Relaxed point defects in Hf2AuN (P63/mmc)

Each is one defect in a periodic cell, named by the atoms that it adds and removes. Nearby atoms may have rearranged, and its site needn't be the most stable one. Unless it was free, the lattice is the bulk crystal's, which may come from another functional.

One interstitial He atom (Au14HeHf28N14), relaxed in r2SCAN with the lattice free:
57
Lattice="6.5048 5.6333 0 1.6262 -8.45 0 0 0 -13.9176" pbc="T T T"
Hf 1.625 -4.669 -12.722
Hf 4.874 -4.68 -12.722
Hf 3.259 -1.861 -12.722
Hf 6.464 -1.838 -12.707
Hf 1.665 0.982 -12.707
Hf 4.879 0.958 -12.687
Hf 6.507 3.728 -12.707
He 1.627 -8.431 -11.64
Au 3.253 -3.737 -10.452
Au 4.907 -0.942 -10.455
Au 3.22 1.883 -10.455
Au 6.51 1.932 -10.455
Au 1.607 -6.331 -10.4
Au 6.323 -3.865 -10.4
Au 1.829 -1.014 -10.4
Hf 1.627 -4.654 -8.18
Hf 4.86 -4.686 -8.18
Hf 3.271 -1.87 -8.18
Hf 6.509 -1.864 -8.233
Hf 1.62 0.957 -8.233
Hf 4.879 0.958 -8.223
Hf 6.508 3.78 -8.233
N 1.627 -8.431 -6.987
N 3.246 -5.617 -6.955
N 1.628 -2.791 -6.955
N 4.884 -2.802 -6.955
N 3.258 0.024 -6.974
N 6.498 0.021 -6.974
N 4.881 2.828 -6.974
Hf 1.623 -6.558 -5.737
Hf 3.253 -3.737 -5.702
Hf 6.511 -3.738 -5.737
Hf 1.624 -0.914 -5.737
Hf 4.889 -0.919 -5.728
Hf 3.248 1.888 -5.728
Hf 6.5 1.905 -5.728
Au 1.615 -4.689 -3.498
Au 4.897 -4.679 -3.498
Au 6.506 -1.866 -3.494
Au 3.247 -1.842 -3.498
Au 1.62 0.961 -3.494
Au 4.879 0.958 -3.505
Au 6.511 3.778 -3.494
Hf 1.625 -6.559 -1.268
Hf 3.253 -3.737 -1.282
Hf 6.511 -3.735 -1.268
Hf 1.623 -0.916 -1.268
Hf 4.874 -0.912 -1.278
Hf 3.263 1.897 -1.278
Hf 6.501 1.888 -1.278
N 1.627 -8.431 -0.034
N 3.252 -5.617 -0.038
N 1.625 -2.796 -0.038
N 4.882 -2.797 -0.038
N 3.25 0.024 -0.03
N 6.502 0.014 -0.03
N 4.884 2.835 -0.03

One interstitial C atom (Au18CHf36N18), relaxed in r2SCAN with the lattice free:
73
Lattice="4.8774 8.4478 0 4.8773 -8.4478 0 0 0 -13.8774" pbc="T T T"
N 4.879 2.815 -13.875
Hf 4.879 -4.679 -12.711
Hf 3.267 -1.886 -12.711
Hf 6.491 -1.886 -12.711
Hf 1.582 0.912 -12.646
Hf 4.879 0.925 -12.636
Hf 8.175 0.912 -12.646
Hf 3.243 3.76 -12.636
Hf 6.515 3.76 -12.636
Hf 4.879 6.621 -12.646
C 0.002 -0.001 -11.192
Au 4.879 -6.389 -10.373
Au 3.31 -3.723 -10.437
Au 6.447 -3.723 -10.437
Au 1.786 -1.031 -10.373
Au 4.879 -1.006 -10.437
Au 7.972 -1.031 -10.373
Au 3.246 1.872 -10.444
Au 6.512 1.872 -10.444
Au 4.879 4.7 -10.444
Hf 4.879 -4.681 -8.157
Hf 3.265 -1.885 -8.157
Hf 6.493 -1.885 -8.157
Hf 1.633 0.941 -8.2
Hf 4.879 0.928 -8.222
Hf 8.125 0.941 -8.2
Hf 3.245 3.758 -8.222
Hf 6.513 3.758 -8.222
Hf 4.879 6.563 -8.2
N 3.25 -5.628 -6.956
N 1.63 -2.822 -6.956
N 0.002 -0.001 -6.982
N 3.259 -0.001 -6.956
N 6.499 -0.001 -6.956
N 1.63 2.82 -6.956
N 4.879 2.815 -6.989
N 3.25 5.626 -6.956
N 4.879 -2.817 -6.898
Hf 4.879 -6.583 -5.71
Hf 3.239 -3.764 -5.683
Hf 6.518 -3.764 -5.683
Hf 1.617 -0.934 -5.71
Hf 4.879 -0.924 -5.683
Hf 8.141 -0.934 -5.71
Hf 3.255 1.877 -5.729
Hf 6.503 1.877 -5.729
Hf 4.879 4.69 -5.729
Au 4.879 -4.708 -3.496
Au 3.241 -1.871 -3.496
Au 6.517 -1.871 -3.496
Au 1.647 0.949 -3.489
Au 8.11 0.949 -3.489
Au 4.879 0.977 -3.487
Au 3.287 3.734 -3.487
Au 6.471 3.734 -3.487
Au 4.879 6.546 -3.489
Hf 4.879 -6.575 -1.286
Hf 3.242 -3.762 -1.31
Hf 6.516 -3.762 -1.31
Hf 1.625 -0.938 -1.286
Hf 4.879 -0.927 -1.31
Hf 8.133 -0.938 -1.286
Hf 3.243 1.871 -1.253
Hf 6.514 1.871 -1.253
Hf 4.879 4.703 -1.253
N 4.879 -2.817 -0.084
N 0.002 -0.001 -0.149
N 3.245 -5.622 -0.039
N 1.633 -2.83 -0.039
N 3.267 0 -0.039
N 6.491 0 -0.039
N 1.635 2.826 -0.039
N 3.247 5.618 -0.039

One interstitial H atom (Au18HHf36N18), relaxed in r2SCAN with the lattice free:
73
Lattice="4.8798 8.452 0 4.8798 -8.452 0 0 0 -13.8743" pbc="T T T"
N 4.881 2.806 -13.871
N 3.256 5.621 -13.871
N 6.507 5.621 -13.871
Hf 4.881 -4.67 -12.68
Hf 1.662 0.907 -12.68
Hf 8.101 0.907 -12.68
Hf 3.251 -1.893 -12.626
Hf 6.511 -1.893 -12.626
Hf 4.881 0.93 -12.626
Hf 3.251 3.741 -12.619
Hf 6.512 3.741 -12.619
Hf 4.881 6.566 -12.619
H 4.881 -6.587 -12.004
Au 3.281 -3.774 -10.415
Au 6.482 -3.774 -10.415
Au 4.881 -0.952 -10.405
Au 1.637 -0.927 -10.415
Au 8.126 -0.927 -10.415
Au 3.237 1.845 -10.415
Au 6.525 1.845 -10.415
Au 4.881 4.683 -10.406
Au 4.881 -6.587 -10.183
Hf 3.251 -1.893 -8.186
Hf 6.512 -1.893 -8.186
Hf 4.881 0.931 -8.186
Hf 3.253 3.743 -8.195
Hf 6.51 3.743 -8.195
Hf 4.881 6.563 -8.195
Hf 4.881 -4.685 -8.149
Hf 1.648 0.915 -8.149
Hf 8.114 0.915 -8.149
N 4.881 -2.819 -6.928
N 3.265 -0.018 -6.928
N 6.498 -0.018 -6.928
N 1.629 2.805 -6.928
N 4.881 2.805 -6.944
N 8.134 2.805 -6.928
N 3.255 5.622 -6.944
N 6.508 5.622 -6.944
N 4.881 8.438 -6.928
Hf 4.881 -6.587 -5.674
Hf 3.247 -3.768 -5.685
Hf 6.516 -3.768 -5.685
Hf 1.626 -0.959 -5.685
Hf 4.881 -0.952 -5.689
Hf 8.137 -0.959 -5.685
Hf 3.26 1.871 -5.685
Hf 6.503 1.871 -5.685
Hf 4.881 4.683 -5.704
Au 4.881 -4.692 -3.471
Au 3.256 -1.891 -3.47
Au 6.507 -1.891 -3.47
Au 1.642 0.918 -3.471
Au 4.881 0.925 -3.47
Au 8.12 0.918 -3.471
Au 3.268 3.751 -3.47
Au 6.495 3.751 -3.47
Au 4.881 6.546 -3.47
Hf 4.881 -6.587 -1.286
Hf 3.247 -3.769 -1.257
Hf 6.515 -3.769 -1.257
Hf 1.624 -0.958 -1.257
Hf 4.881 -0.952 -1.25
Hf 8.138 -0.958 -1.257
Hf 3.258 1.872 -1.257
Hf 6.504 1.872 -1.257
Hf 4.881 4.683 -1.237
N 4.881 -2.815 -0.016
N 3.268 -0.021 -0.016
N 6.494 -0.021 -0.016
N 1.628 2.804 -0.02
N 8.135 2.804 -0.02
N 4.881 8.439 -0.02

One interstitial O atom (Au18Hf36N18O), relaxed in r2SCAN with the lattice free:
73
Lattice="4.8797 8.4518 0 4.8797 -8.4518 0 0 0 -13.971" pbc="T T T"
N 0.007 0 -13.938
N 3.249 0 -13.938
N 1.628 2.807 -13.938
N 4.908 2.829 -13.946
N 8.108 2.829 -13.946
N 6.508 5.6 -13.946
Hf 6.508 -1.882 -12.761
Hf 4.888 -4.678 -12.712
Hf 3.276 -1.886 -12.712
Hf 1.628 0.936 -12.661
Hf 4.896 0.919 -12.712
Hf 8.119 0.919 -12.712
Hf 3.248 3.774 -12.712
Hf 6.508 3.753 -12.706
Hf 4.86 6.565 -12.712
Au 4.822 -6.543 -10.493
Au 3.255 -3.76 -10.498
Au 6.508 -3.731 -10.498
Au 1.628 -1.011 -10.493
Au 4.906 -0.957 -10.498
Au 8.11 -0.957 -10.498
Au 3.314 1.909 -10.493
Au 6.508 1.875 -10.498
Au 4.881 4.692 -10.498
Hf 1.628 0.936 -8.376
Hf 4.882 -4.67 -8.279
Hf 3.28 -1.896 -8.279
Hf 4.906 0.921 -8.279
Hf 8.109 0.921 -8.279
Hf 3.254 3.782 -8.279
Hf 6.508 3.753 -8.284
Hf 4.856 6.556 -8.279
Hf 6.508 -1.882 -8.239
N 0.017 0.005 -7.075
N 3.239 0.005 -7.075
N 1.628 2.796 -7.075
N 4.87 -2.827 -7.008
N 6.508 0.009 -7.008
N 4.891 2.819 -7.046
N 8.125 2.819 -7.046
N 3.266 5.625 -7.008
N 6.508 5.62 -7.046
Hf 4.842 -6.555 -5.799
Hf 3.248 -3.764 -5.768
Hf 6.508 -3.746 -5.758
Hf 1.628 -0.987 -5.799
Hf 4.893 -0.95 -5.758
Hf 8.122 -0.95 -5.758
Hf 3.293 1.897 -5.799
Hf 6.508 1.882 -5.768
Hf 4.888 4.688 -5.768
O 1.628 0.936 -5.091
Au 4.848 -4.715 -3.519
Au 3.224 -1.903 -3.519
Au 6.508 -1.882 -3.519
Au 4.884 0.972 -3.519
Au 8.131 0.972 -3.519
Au 3.288 3.737 -3.519
Au 6.508 3.753 -3.494
Au 4.912 6.549 -3.519
Au 1.628 0.936 -2.998
Hf 6.508 -3.766 -1.274
Hf 4.876 -0.939 -1.274
Hf 8.14 -0.939 -1.274
Hf 4.838 -6.552 -1.172
Hf 3.257 -3.759 -1.249
Hf 1.628 -0.992 -1.172
Hf 3.297 1.899 -1.172
Hf 6.508 1.872 -1.249
Hf 4.879 4.693 -1.249
N 4.88 -2.821 -0.013
N 6.508 -0.003 -0.013
N 3.255 5.631 -0.013

One interstitial B atom (Au18BHf36N18), relaxed in r2SCAN with the lattice free:
73
Lattice="4.8793 8.4512 0 4.8793 -8.4512 0 0 0 -13.8515" pbc="T T T"
Hf 4.881 -4.678 -12.714
Hf 3.27 -1.888 -12.714
Hf 6.491 -1.888 -12.714
Hf 1.604 0.924 -12.607
Hf 4.881 0.923 -12.626
Hf 8.157 0.924 -12.607
Hf 3.242 3.762 -12.626
Hf 6.52 3.762 -12.626
Hf 4.881 6.599 -12.607
Au 4.881 -6.292 -10.423
Au 3.319 -3.72 -10.423
Au 6.443 -3.72 -10.423
Au 1.872 -1.081 -10.423
Au 7.889 -1.081 -10.423
Au 4.881 -1.015 -10.423
B 0.002 -0.001 -10.423
Au 3.277 1.89 -10.423
Au 6.485 1.89 -10.423
Au 4.881 4.668 -10.423
Hf 1.604 0.924 -8.239
Hf 4.881 0.923 -8.221
Hf 8.157 0.924 -8.239
Hf 3.242 3.762 -8.221
Hf 6.52 3.762 -8.221
Hf 4.881 6.599 -8.239
Hf 4.881 -4.678 -8.133
Hf 3.27 -1.888 -8.133
Hf 6.491 -1.888 -8.133
N 0.002 -0.001 -6.974
N 3.264 0.01 -6.957
N 6.498 0.01 -6.957
N 1.643 2.818 -6.957
N 4.881 2.816 -6.982
N 8.119 2.818 -6.957
N 3.26 5.619 -6.957
N 6.502 5.619 -6.957
N 4.881 -2.818 -6.874
Hf 4.881 -6.59 -5.729
Hf 3.241 -3.765 -5.667
Hf 6.52 -3.765 -5.667
Hf 1.615 -0.932 -5.729
Hf 4.881 -0.925 -5.667
Hf 8.147 -0.932 -5.729
Hf 3.245 1.871 -5.729
Hf 6.517 1.871 -5.729
Hf 4.881 4.705 -5.729
Au 4.881 -4.742 -3.497
Au 3.215 -1.856 -3.497
Au 6.547 -1.856 -3.497
Au 1.627 0.937 -3.497
Au 8.135 0.937 -3.497
Au 4.881 0.989 -3.497
Au 3.299 3.729 -3.497
Au 6.463 3.729 -3.497
Au 4.881 6.574 -3.497
Hf 4.881 -6.59 -1.266
Hf 3.241 -3.765 -1.328
Hf 6.52 -3.765 -1.328
Hf 1.615 -0.932 -1.266
Hf 4.881 -0.925 -1.328
Hf 8.147 -0.932 -1.266
Hf 3.245 1.871 -1.266
Hf 6.517 1.871 -1.266
Hf 4.881 4.705 -1.266
N 4.881 -2.818 -0.121
N 0.002 -0.001 -0.021
N 3.264 0.01 -0.038
N 6.498 0.01 -0.038
N 1.643 2.818 -0.038
N 4.881 2.816 -0.012
N 8.119 2.818 -0.038
N 3.26 5.619 -0.038
N 6.502 5.619 -0.038

One interstitial F atom (Au18FHf36N18), relaxed in r2SCAN with the lattice free:
73
Lattice="4.8868 8.4642 0 4.8868 -8.4642 0 0 0 -13.952" pbc="T T T"
Hf 4.888 -4.581 -12.823
Hf 1.747 0.86 -12.823
Hf 8.03 0.86 -12.823
Hf 3.257 -1.895 -12.742
Hf 6.519 -1.895 -12.742
Hf 4.888 0.93 -12.742
Hf 3.258 3.748 -12.732
Hf 6.519 3.748 -12.732
Hf 4.888 6.572 -12.732
F 4.888 -6.596 -12.12
Au 3.307 -3.778 -10.509
Au 6.47 -3.778 -10.509
Au 4.888 -0.953 -10.49
Au 1.651 -0.911 -10.509
Au 8.126 -0.911 -10.509
Au 3.233 1.829 -10.509
Au 6.544 1.829 -10.509
Au 4.888 4.689 -10.502
Au 4.888 -6.596 -9.929
Hf 3.253 3.745 -8.269
Hf 6.524 3.745 -8.269
Hf 4.888 6.578 -8.269
Hf 3.257 -1.895 -8.241
Hf 6.52 -1.895 -8.241
Hf 4.888 0.931 -8.241
Hf 4.888 -4.647 -8.15
Hf 1.689 0.894 -8.15
Hf 8.087 0.894 -8.15
N 4.888 -2.803 -6.962
N 3.286 -0.028 -6.962
N 6.491 -0.028 -6.962
N 1.627 2.807 -6.96
N 4.888 2.808 -7.007
N 8.149 2.807 -6.96
N 3.259 5.63 -7.007
N 6.518 5.63 -7.007
N 4.888 8.455 -6.96
Hf 4.888 4.689 -5.789
Hf 4.888 -6.596 -5.697
Hf 3.237 -3.769 -5.729
Hf 6.54 -3.769 -5.729
Hf 1.625 -0.976 -5.729
Hf 4.888 -0.953 -5.735
Hf 8.152 -0.976 -5.729
Hf 3.276 1.884 -5.729
Hf 6.501 1.884 -5.729
Au 4.888 -4.674 -3.514
Au 3.263 -1.892 -3.521
Au 6.514 -1.892 -3.521
Au 1.666 0.907 -3.514
Au 4.888 0.923 -3.521
Au 8.11 0.907 -3.514
Au 3.291 3.768 -3.522
Au 6.485 3.768 -3.522
Au 4.888 6.533 -3.522
Hf 4.888 -6.596 -1.36
Hf 3.229 -3.765 -1.313
Hf 6.547 -3.765 -1.313
Hf 1.624 -0.984 -1.313
Hf 4.888 -0.953 -1.303
Hf 8.153 -0.984 -1.313
Hf 3.283 1.889 -1.313
Hf 6.494 1.889 -1.313
Hf 4.888 4.689 -1.251
N 4.888 -8.453 -0.073
N 3.28 -5.668 -0.073
N 6.496 -5.668 -0.073
N 4.888 -2.804 -0.085
N 3.286 -0.028 -0.085
N 6.491 -0.028 -0.085
N 1.636 -2.831 -0.032
N 4.888 2.803 -0.032
N 3.254 5.633 -0.032
